Relaxed surfaces of SnMg15Si15BeAs24P8 (P1)

Miller indices refer to the conventional cell with roughly a = 12.0 Å, b = 11.7 Å, c = 11.7 Å, alpha = 90.0°, beta = 118.5°, gamma = 90.0°. A slab's termination, or an adsorbate's site, needn't be the most stable one. Unless it was free, the lattice is the bulk crystal's, which may come from another functional.

A (102) slab (72 As, 3 Be, 45 Mg, 24 P, 45 Si and 3 Sn atoms), relaxed in r2SCAN with the first 64 atoms held:
192
Lattice="11.7054 0 0 -0.0099 31.4106 0 0 0 24.5928" pbc="T T F"
Mg 0.116 6.302 11.148
As 7.324 8.312 11.109
As 1.495 8.441 11.145
As 1.468 24.06 11.148
Mg 5.794 6.175 11.228
Be 0.092 10.181 11.209
Mg 5.834 21.947 11.24
As 7.375 24.057 11.151
Si 5.916 25.88 11.25
Mg 0 2.294 11.328
Mg 5.816 2.308 11.333
As 1.736 4.248 11.279
As 7.564 4.264 11.261
Si 5.913 10.246 11.323
P 1.172 12.07 11.291
P 7.139 12.134 11.288
Si 0.123 14.023 11.286
Si 5.925 14.042 11.291
Mg 5.834 17.999 11.323
As 1.755 20.021 11.318
As 7.544 19.968 11.303
Mg 11.641 21.934 11.307
Si 0.059 25.937 11.33
P 1.233 27.851 11.29
P 7.133 27.852 11.31
Si 0.006 29.753 11.336
Si 5.912 29.815 11.281
As 1.503 0.177 11.41
As 7.375 0.232 11.44
As 1.504 15.931 11.425
As 7.355 15.9 11.431
Mg 0.025 18.067 11.403
Mg 2.853 11.956 13.14
As 4.427 14.044 13.107
As 10.314 14.075 13.106
As 4.43 29.758 13.109
Si 8.804 4.043 13.237
As 10.575 10.048 13.221
Mg 8.792 11.976 13.224
Si 3 15.911 13.24
Si 8.859 15.911 13.246
P 4.189 17.834 13.237
Si 8.908 19.809 13.231
As 4.672 25.699 13.242
Mg 2.907 27.65 13.205
As 10.286 29.804 13.202
Si 2.979 0.206 13.259
Si 8.835 0.232 13.289
P 4.174 2.134 13.266
P 10.042 2.154 13.262
Si 2.978 4.056 13.273
As 10.34 5.881 13.335
Mg 2.869 8.03 13.258
Sn 8.838 8.082 13.291
As 4.639 9.994 13.275
P 10.023 17.842 13.283
Si 2.98 19.752 13.336
Mg 8.821 23.654 13.301
As 10.489 25.691 13.28
Mg 8.816 27.675 13.273
As 4.412 5.926 13.406
As 4.464 21.602 13.422
Mg 2.867 23.716 13.382
As 10.318 21.595 13.484
As 7.503 12.76 6.917
As 1.679 12.756 7.009
As 7.581 28.409 7.045
As 1.666 28.55 6.956
As 7.764 8.45 7.123
As 2.036 8.571 7.142
As 1.979 24.158 7.108
As 7.812 24.199 7.063
P 1.136 0.622 7.222
P 7.165 0.674 7.167
P 1.269 16.402 7.188
P 7.156 16.393 7.207
As 7.516 4.347 7.329
As 1.64 4.408 7.373
As 1.655 20.082 7.367
As 7.509 20.085 7.36
Mg 0.618 26.312 7.461
Mg 6.141 6.565 7.679
Mg 6.337 10.504 7.673
Mg 6.163 22.329 7.721
Mg 6.271 26.156 7.652
Mg 0.382 6.705 7.754
Mg 0.459 10.503 7.809
Si 0.482 14.416 7.835
Si 6.343 14.408 7.82
Mg 0.332 22.319 7.769
Be 0.426 30.072 7.753
Si 0.43 2.501 7.926
Si 6.373 30.174 7.892
Si 6.252 2.539 7.97
Si 0.397 18.25 7.983
Si 6.258 18.244 7.972
Mg 2.794 0.445 9.078
Si 8.84 8.38 9.148
Mg 8.771 0.514 9.22
As 4.329 2.568 9.164
As 10.228 2.643 9.202
Mg 8.768 12.263 9.231
Mg 2.879 16.191 9.191
Mg 8.761 16.217 9.215
As 4.341 18.327 9.177
Si 8.705 24.028 9.171
Si 2.898 24.057 9.21
Mg 2.776 28.018 9.17
Si 2.993 4.55 9.278
Si 8.856 4.556 9.276
P 4.206 6.426 9.285
P 10.056 6.447 9.297
Si 2.9 8.329 9.269
As 10.218 18.35 9.256
Si 2.984 20.278 9.315
Si 8.82 20.273 9.317
P 4.193 22.165 9.311
P 10.027 22.162 9.312
As 10.356 25.816 9.335
Sn 8.842 27.992 9.326
As 4.612 29.977 9.349
As 10.511 30.024 9.325
Mg 2.851 12.273 9.377
As 4.62 14.268 9.361
As 10.472 14.293 9.379
As 4.383 25.937 9.442
As 4.45 10.17 9.463
As 10.248 10.195 9.529
As 7.287 19.757 15.049
As 1.459 4.087 15.132
As 7.353 4.056 15.112
Si 5.92 9.748 15.236
As 1.699 15.66 15.189
As 7.503 15.684 15.166
Mg 0.052 17.732 15.21
As 1.497 19.843 15.155
Be 0.044 21.598 15.222
P 7.145 23.529 15.241
Si 0.115 25.382 15.249
Si 5.924 25.405 15.242
As 1.698 31.402 15.216
As 7.528 31.402 15.226
Mg 5.777 1.958 15.285
Mg 11.643 1.96 15.284
Si 5.854 5.889 15.299
P 1.247 7.836 15.271
P 7.169 7.834 15.291
Si 11.696 9.694 15.297
Mg 5.77 13.754 15.329
Mg 11.662 13.764 15.315
Mg 5.724 17.626 15.286
P 1.204 23.459 15.326
Mg 5.809 29.467 15.334
Si 11.685 5.954 15.391
As 1.395 11.62 15.356
As 7.305 11.676 15.392
Si 5.815 21.678 15.397
As 7.285 27.348 15.382
As 1.429 27.368 15.372
Mg 11.67 29.486 15.414
Si 3.308 11.696 16.566
Si 3.344 27.439 16.577
Si 9.183 27.407 16.622
Si 9.182 11.758 16.659
Si 3.404 15.534 16.743
Si 9.19 15.542 16.698
Mg 9.184 23.329 16.742
Mg 3.294 7.613 16.754
Sn 9.247 19.585 16.825
Mg 3.249 23.337 16.786
Si 9.253 31.241 16.762
Si 3.42 31.276 16.757
Mg 9.261 3.744 16.89
Mg 3.43 3.807 16.868
Mg 9.149 7.697 16.929
Mg 3.404 19.468 16.859
As 4.592 9.867 17.186
As 4.594 25.595 17.184
As 10.47 25.59 17.199
As 10.453 9.954 17.32
As 4.993 5.798 17.426
P 4.2 13.544 17.359
P 10.086 13.642 17.389
P 4.237 29.297 17.367
P 10.054 29.269 17.412
As 10.735 5.765 17.471
As 10.776 21.421 17.477
As 4.915 21.474 17.488
As 4.574 1.549 17.636
As 10.441 1.495 17.627
As 4.574 17.187 17.639
As 10.338 17.296 17.57

A (-111) slab (48 As, 2 Be, 30 Mg, 16 P, 30 Si and 2 Sn atoms), relaxed in r2SCAN with the first 56 atoms held:
128
Lattice="12.1894 0 0 5.6546 15.5066 0 0 0 29.4273" pbc="T T F"
Si 10.35 1.716 11.618
Mg 11.754 5.695 11.631
Si 13.123 9.461 11.643
Mg 14.586 13.439 11.64
As 3.604 4.04 11.994
As 6.479 11.771 11.971
As 5.273 8.114 12.241
As 2.513 0.353 12.32
Mg 3.215 6.576 12.578
Si 4.702 10.369 12.648
Mg 6.132 14.308 12.552
Si 1.845 2.517 12.659
P 7.532 5.104 12.935
P 10.323 12.989 12.914
As 6.066 0.808 13.229
As 8.902 8.633 13.243
Sn 5.671 3.382 13.543
Mg 8.57 11.281 13.538
Si 7.008 7.27 13.573
Be 9.798 14.995 13.575
As 9.832 1.772 13.909
As 12.554 9.555 13.926
As 11.363 5.902 14.187
As 14.167 13.667 14.193
Mg 12.094 12.079 14.43
Mg 9.399 4.25 14.519
Si 8.007 0.44 14.55
Si 10.79 8.144 14.587
P 1.433 2.937 14.843
P 4.243 10.691 14.841
As 2.798 6.464 15.147
As 5.693 14.156 15.151
Mg 14.595 9.041 15.447
Mg 11.849 1.214 15.465
Si 13.131 5.042 15.489
Si 15.971 12.821 15.469
As 6.483 7.316 15.849
As 9.326 15.036 15.762
As 8.11 11.43 16.144
As 5.195 3.66 16.151
Mg 3.169 1.935 16.426
Mg 6.072 9.839 16.401
Si 4.666 5.975 16.474
Si 7.59 13.716 16.511
P 7.514 0.72 16.742
P 10.336 8.444 16.782
As 8.937 4.254 17.073
As 11.763 12.003 17.064
Mg 11.282 14.588 17.341
Si 7.101 2.833 17.382
Si 9.925 10.579 17.369
Mg 8.477 6.815 17.475
As 12.562 5.093 17.765
As 15.387 12.881 17.765
As 11.367 1.464 18.005
As 14.21 9.205 18.012
P 10.666 4.368 6.813
P 13.622 12.071 6.824
As 12.459 7.534 7.376
As 15.296 15.332 7.361
Mg 12.954 3.973 7.732
Mg 15.916 11.687 7.747
Mg 9.69 2.395 8.036
Si 10.817 6.02 8.125
Mg 12.69 10.094 8.073
Si 13.72 13.753 8.102
As 5.852 13.107 8.179
As 2.914 5.251 8.318
P 4.769 2.013 8.844
P 7.566 9.805 8.755
As 12.739 1.615 9.01
Si 14.135 7.27 9.021
As 3.412 9.318 9.047
Si 16.975 15.069 9.005
As 6.238 5.471 9.275
Mg 5.871 8.15 9.643
Mg 2.948 0.56 9.709
Si 4.432 4.004 9.672
Si 7.089 11.714 9.691
As 8.876 13.326 9.779
As 12.593 14.128 10.101
As 9.739 6.42 10.153
As 8.579 2.617 10.346
As 11.389 10.339 10.3
Mg 6.392 1.17 10.534
Mg 9.141 8.973 10.507
Si 7.983 4.89 10.657
Si 10.894 12.604 10.776
As 12.281 2.991 11.067
As 15.085 10.7 11.09
P 16.386 15.088 11.146
P 13.526 7.343 11.151
Mg 14.972 15.365 18.339
Si 10.803 3.69 18.425
Mg 12.187 7.624 18.351
Si 13.611 11.442 18.384
P 4.192 6.267 18.643
P 6.991 14.037 18.654
As 2.866 2.018 19.045
As 5.66 9.826 19.041
Si 0.974 0.658 19.34
Si 3.786 8.376 19.338
Mg 2.403 4.585 19.373
Mg 5.196 12.446 19.427
As 6.406 2.832 19.666
As 9.359 10.629 19.711
Si 7.656 9.044 19.818
Mg 6.055 5.365 19.995
Mg 8.894 13.257 20.023
As 11 14.698 19.975
As 8.141 6.889 20.24
Si 4.651 1.411 20.57
P 10.451 4.099 20.607
P 13.125 11.755 20.577
Mg 8.71 2.309 20.704
Be 10.206 6.197 20.72
As 11.818 7.634 20.995
As 14.569 15.262 20.998
Mg 12.57 3.086 21.534
Si 12.641 13.827 21.508
Si 13.892 6.8 21.588
Mg 15.241 10.878 21.641
Si 16.653 14.529 21.617
As 0.651 0.461 21.663
As 3.533 8.263 21.659
Sn 11.259 10.227 21.696
As 2.353 4.724 22.037
As 5.077 12.43 22.079

A (-111) slab (48 As, 2 Be, 30 Mg, 16 P, 30 Si and 2 Sn atoms), relaxed in r2SCAN with the first 56 atoms held:
128
Lattice="12.1894 0 0 5.6546 15.5066 0 0 0 29.4273" pbc="T T F"
Si 10.35 1.716 11.618
Mg 11.754 5.695 11.631
Si 13.123 9.461 11.643
Mg 14.586 13.439 11.64
As 3.604 4.04 11.994
As 6.479 11.771 11.971
As 5.273 8.114 12.241
As 2.513 0.353 12.32
Mg 3.215 6.576 12.578
Si 4.702 10.369 12.648
Mg 6.132 14.308 12.552
Si 1.845 2.517 12.659
P 7.532 5.104 12.935
P 10.323 12.989 12.914
As 6.066 0.808 13.229
As 8.902 8.633 13.243
Sn 5.671 3.382 13.543
Mg 8.57 11.281 13.538
Si 7.008 7.27 13.573
Be 9.798 14.995 13.575
As 9.832 1.772 13.909
As 12.554 9.555 13.926
As 11.363 5.902 14.187
As 14.167 13.667 14.193
Mg 12.094 12.079 14.43
Mg 9.399 4.25 14.519
Si 8.007 0.44 14.55
Si 10.79 8.144 14.587
P 1.433 2.937 14.843
P 4.243 10.691 14.841
As 2.798 6.464 15.147
As 5.693 14.156 15.151
Mg 14.595 9.041 15.447
Mg 11.849 1.214 15.465
Si 13.131 5.042 15.489
Si 15.971 12.821 15.469
As 6.483 7.316 15.849
As 9.326 15.036 15.762
As 8.11 11.43 16.144
As 5.195 3.66 16.151
Mg 3.169 1.935 16.426
Mg 6.072 9.839 16.401
Si 4.666 5.975 16.474
Si 7.59 13.716 16.511
P 7.514 0.72 16.742
P 10.336 8.444 16.782
As 8.937 4.254 17.073
As 11.763 12.003 17.064
Mg 11.282 14.588 17.341
Si 7.101 2.833 17.382
Si 9.925 10.579 17.369
Mg 8.477 6.815 17.475
As 12.562 5.093 17.765
As 15.387 12.881 17.765
As 11.367 1.464 18.005
As 14.21 9.205 18.012
P 10.677 4.369 6.813
P 13.598 12.079 6.822
As 12.456 7.547 7.373
As 15.276 15.338 7.357
Mg 12.961 3.965 7.735
Mg 15.887 11.689 7.744
Mg 9.7 2.397 8.036
Si 10.823 6.023 8.123
Mg 12.643 10.11 8.064
Si 13.699 13.759 8.102
As 5.821 13.095 8.18
As 2.914 5.259 8.316
P 7.569 9.803 8.765
P 4.761 2.013 8.862
As 12.739 1.608 9.006
Si 14.137 7.281 9.018
As 3.416 9.321 9.043
Si 16.96 15.059 8.998
As 6.241 5.465 9.264
Mg 5.866 8.15 9.638
Mg 2.943 0.53 9.71
Si 4.424 4.009 9.673
Si 7.094 11.728 9.685
As 8.901 13.303 9.677
As 12.586 14.122 10.111
As 9.742 6.419 10.152
As 8.578 2.614 10.344
As 11.384 10.341 10.31
Mg 6.395 1.164 10.536
Mg 9.142 8.971 10.512
Si 7.985 4.886 10.655
Si 10.87 12.606 10.775
As 12.28 2.99 11.066
As 15.083 10.699 11.093
P 16.383 15.089 11.145
P 13.525 7.343 11.151
Mg 14.971 15.365 18.342
Si 10.802 3.691 18.428
Mg 12.185 7.626 18.351
Si 13.61 11.443 18.386
P 4.189 6.264 18.643
P 6.991 14.034 18.656
As 2.862 2.016 19.048
As 5.658 9.825 19.04
Si 0.968 0.652 19.346
Si 3.785 8.373 19.34
Mg 2.399 4.588 19.372
Mg 5.195 12.443 19.422
As 6.411 2.827 19.672
As 9.361 10.631 19.718
Si 7.655 9.046 19.826
Mg 6.048 5.365 20.001
Mg 8.887 13.255 20.032
As 11.009 14.681 19.981
As 8.138 6.886 20.232
Si 4.66 1.395 20.536
P 10.447 4.098 20.612
P 13.132 11.752 20.579
Mg 8.714 2.302 20.716
Be 10.2 6.196 20.724
As 11.816 7.633 20.994
As 14.566 15.255 21.006
Mg 12.563 3.087 21.542
Si 12.64 13.814 21.538
Si 13.889 6.8 21.593
Mg 15.247 10.873 21.641
Si 16.651 14.525 21.623
As 0.649 0.461 21.672
As 3.534 8.257 21.665
Sn 11.264 10.228 21.7
As 2.349 4.722 22.034
As 5.087 12.427 22.074
